Relaxed structures: GaN/In0.3125Al0.1875Ga0.5N on In0.25Ga0.75N(10−10)

Each layer is strained to the substrate's lattice, and an alloy is one quasirandom cell.

Bulk In0.3125Al0.1875Ga0.5N, strained in its (10-10) plane (3 Al, 8 Ga, 5 In and 16 N atoms), relaxed in r2SCAN+rVV10:
32
Lattice="10.628 0 0 0 6.544 0 0 -3.272 5.6831" pbc="T T T"
Ga 3.958 1.664 0.933
N 0.652 1.756 0.852
N 0.793 4.813 0.888
Ga 3.968 4.869 0.948
Ga 9.327 1.673 0.965
N 5.897 1.78 1.003
N 5.932 4.761 1.019
In 9.309 4.86 0.96
In 1.355 0.033 1.887
N 3.486 -0.002 1.877
In 6.598 0.015 1.91
Ga 1.349 3.267 1.889
N 3.292 3.259 1.895
Al 6.58 3.253 1.914
N 8.763 0.101 1.965
N 8.525 3.169 2.018
N 5.846 3.285 3.631
Ga 3.899 -0.019 3.809
N 5.798 -0.022 3.821
Ga 9.393 0.012 3.809
N 0.664 3.312 3.787
Ga 3.908 3.281 3.771
Al 9.359 3.261 3.765
N 0.711 -0.025 3.914
N 8.763 1.679 4.599
N 3.221 -1.654 4.745
In 6.67 -1.658 4.734
N 8.822 -1.68 4.712
Al 1.292 -1.63 4.74
Ga 1.351 1.645 4.725
N 3.321 1.645 4.734
In 6.619 1.651 4.712

A superlattice of the two layers (6 Al, 48 Ga, 10 In and 64 N atoms), relaxed in r2SCAN:
128
Lattice="10.628 0 0 0 6.544 0 0 0 22.2083" pbc="T T T"
N 0.697 1.615 0.842
Ga 3.936 1.624 0.872
Ga 9.344 1.621 0.859
N 0.681 4.918 0.903
Ga 3.947 4.909 0.884
Ga 9.337 4.916 0.89
N 5.909 1.617 1.052
N 5.916 4.917 1.061
N 8.626 3.263 1.73
Ga 1.327 0.003 1.787
N 8.621 0.003 1.755
Ga 1.324 3.26 1.759
N 3.299 3.266 1.76
Ga 6.62 3.264 1.849
N 3.297 6.54 1.775
Ga 6.621 6.542 1.88
N 0.645 0.002 3.618
Ga 9.288 0.001 3.601
N 0.647 3.267 3.604
Ga 3.971 3.27 3.608
Ga 9.286 3.269 3.59
Ga 3.972 6.542 3.616
N 5.96 3.27 3.68
N 5.956 6.542 3.696
Ga 1.316 1.635 4.498
N 3.301 1.635 4.491
Ga 6.627 1.634 4.535
N 8.617 1.636 4.471
Ga 1.313 4.907 4.495
N 3.301 4.905 4.494
Ga 6.628 4.907 4.537
N 8.62 4.906 4.478
N 0.648 1.633 6.336
Ga 3.968 1.634 6.335
Ga 9.289 1.635 6.307
N 0.646 4.915 6.338
Ga 3.969 4.911 6.34
Ga 9.286 4.912 6.324
N 5.955 1.631 6.359
N 5.959 4.915 6.366
Ga 1.312 0.004 7.235
N 3.301 0.002 7.23
Ga 6.626 0.005 7.239
N 8.619 0.015 7.199
Ga 1.314 3.273 7.205
N 3.298 3.271 7.213
Ga 6.628 3.268 7.205
N 8.617 3.261 7.181
Ga 9.285 0.018 9.044
N 0.645 3.278 9.033
N 5.946 3.26 9.013
Ga 9.286 3.262 9.017
N 0.651 0.005 9.091
Ga 3.969 0.012 9.077
N 5.955 0.015 9.082
Ga 3.971 3.264 9.053
N 8.564 4.906 9.806
Ga 6.629 1.67 9.926
Ga 1.355 4.886 9.928
Ga 6.596 4.879 9.891
N 3.293 1.645 9.973
N 8.623 1.649 9.978
Ga 1.303 1.671 9.956
N 3.335 4.903 9.955
N 5.955 1.795 11.73
N 5.984 4.752 11.728
Ga 4.003 1.676 11.812
N 0.611 1.773 11.779
N 0.774 4.802 11.759
Ga 4.006 4.866 11.81
In 9.283 4.858 11.808
Ga 9.28 1.688 11.858
In 1.363 0.029 12.737
N 3.508 0.001 12.729
In 6.606 0.013 12.668
Al 6.602 3.26 12.704
N 8.763 0.094 12.835
Ga 1.355 3.276 12.774
N 3.308 3.265 12.756
N 8.526 3.186 12.907
N 5.858 3.287 14.425
Ga 3.924 3.285 14.622
Al 9.375 3.266 14.634
N 5.83 6.525 14.604
Ga 9.406 0.011 14.668
N 0.681 3.316 14.661
Ga 3.926 6.528 14.655
N 0.729 6.518 14.771
In 6.64 1.654 15.525
N 8.784 1.681 15.466
In 6.687 4.886 15.545
Ga 1.367 1.645 15.581
N 3.342 1.646 15.578
Al 1.314 4.915 15.597
N 3.244 4.895 15.588
N 8.837 4.865 15.572
N 0.808 1.548 17.425
Ga 3.981 4.934 17.448
N 0.672 5.016 17.388
N 5.962 1.494 17.531
Ga 3.993 1.599 17.466
In 9.32 1.593 17.512
Ga 9.343 4.941 17.496
N 5.921 5.042 17.507
In 1.378 3.303 18.437
N 3.516 3.271 18.398
Ga 1.37 6.535 18.401
N 3.314 6.53 18.395
Al 6.601 6.517 18.425
In 6.606 3.289 18.463
N 8.775 3.385 18.516
N 8.541 6.425 18.548
N 5.869 6.535 20.141
N 0.675 0.034 20.281
Ga 3.922 3.261 20.328
Ga 3.927 6.541 20.261
Al 9.375 6.519 20.283
N 5.831 3.265 20.405
Ga 9.405 3.292 20.358
N 0.725 3.239 20.472
Al 1.318 1.605 21.242
N 3.244 1.61 21.213
N 8.825 1.582 21.171
N 3.3 4.922 21.219
N 8.83 4.959 21.224
In 6.676 1.582 21.276
Ga 1.324 4.938 21.256
In 6.676 4.947 21.284
